Relaxed structures from a DFT study of La vacancy in LaSi2 (I41/amd)

They can include metastable forms and reference structures, such as a clean host or a free molecule. Learned potentials proposed many of the starting structures, and made any amorphous part.

A periodic cell (La31Si64), relaxed in r2SCAN:
95
Lattice="8.7528 -8.7528 0 -8.7528 -8.7528 0 0 0 -13.6957" pbc="T T T"
La 2.194 -10.941 -13.694
Si -0.001 -17.493 -12.527
Si -4.364 -13.101 -12.533
Si -0.01 -13.103 -12.533
Si -4.364 -8.778 -12.534
Si -0.011 -8.781 -12.534
Si 4.378 -8.739 -12.527
Si -4.373 -4.389 -12.527
Si -0.001 -4.39 -12.527
Si 0.002 -15.29 -11.448
Si -4.31 -10.94 -11.446
Si -0.069 -10.941 -11.447
Si 4.373 -10.941 -11.449
Si -4.379 -6.592 -11.448
Si 0.002 -6.593 -11.449
Si 4.375 -6.536 -11.448
Si 0.003 -2.188 -11.448
La -2.189 -13.109 -10.297
La 2.195 -13.128 -10.272
La -6.571 -8.754 -10.272
La -2.189 -8.773 -10.298
La 2.194 -8.754 -10.273
La 6.564 -8.748 -10.276
La -2.189 -4.381 -10.276
La 2.181 -4.375 -10.272
Si 0.003 -15.314 -9.109
Si -4.396 -10.941 -9.117
Si 0.018 -10.941 -9.118
Si 4.381 -10.941 -9.106
Si -4.381 -6.568 -9.109
Si 0.003 -6.568 -9.11
Si 4.372 -6.562 -9.109
Si -0.008 -2.189 -9.106
Si -2.189 -15.311 -8.028
Si -2.189 -10.941 -8.019
Si 2.194 -10.941 -8.005
Si 6.563 -10.941 -8.017
Si -6.566 -6.565 -8.018
Si -2.189 -6.571 -8.029
Si 2.187 -6.565 -8.019
Si 2.179 -2.189 -8.005
La -0.001 -13.13 -6.849
La -4.378 -8.752 -6.848
La 0 -8.753 -6.849
La 4.375 -8.754 -6.849
La -4.377 -4.376 -6.848
La -0.001 -4.376 -6.848
La 4.376 -4.377 -6.849
La -0.001 -0.001 -6.848
Si -6.559 -10.941 -5.669
Si -2.189 -10.941 -5.678
Si 2.181 -10.941 -5.669
Si -6.565 -6.565 -5.678
Si -2.188 -6.556 -5.693
Si 2.188 -6.565 -5.679
Si 6.564 -6.573 -5.692
Si -2.189 -2.188 -5.679
Si -2.188 -13.148 -4.579
Si 2.183 -13.133 -4.588
Si 6.564 -8.759 -4.591
Si -6.562 -8.75 -4.588
Si -2.189 -8.734 -4.58
Si 2.185 -8.749 -4.588
Si -2.189 -4.37 -4.591
Si 2.192 -4.38 -4.588
La -0.001 -15.324 -3.425
La -4.357 -10.941 -3.4
La -0.02 -10.942 -3.399
La 4.371 -10.941 -3.42
La -4.375 -6.558 -3.425
La -0.001 -6.558 -3.425
La 4.378 -6.571 -3.424
La 0.005 -2.188 -3.421
Si -2.188 -13.062 -2.251
Si -2.188 -8.818 -2.252
Si 2.161 -13.131 -2.249
Si -6.536 -8.751 -2.249
Si 2.161 -8.752 -2.249
Si 6.565 -8.75 -2.249
Si -2.187 -4.38 -2.249
Si 2.217 -4.378 -2.249
Si -4.348 -13.117 -1.163
Si -0.026 -13.119 -1.163
Si 4.364 -13.127 -1.17
Si -8.739 -8.754 -1.169
Si -4.349 -8.764 -1.164
Si -0.027 -8.764 -1.165
Si 4.364 -8.754 -1.169
Si 0.014 -4.375 -1.169
La -6.564 -6.564 0
La -2.188 -6.559 -0.003
La 2.189 -6.565 -0.001
La 6.565 -6.57 -0.003
La -2.187 -2.188 -0.001
La 2.184 -2.188 0.001
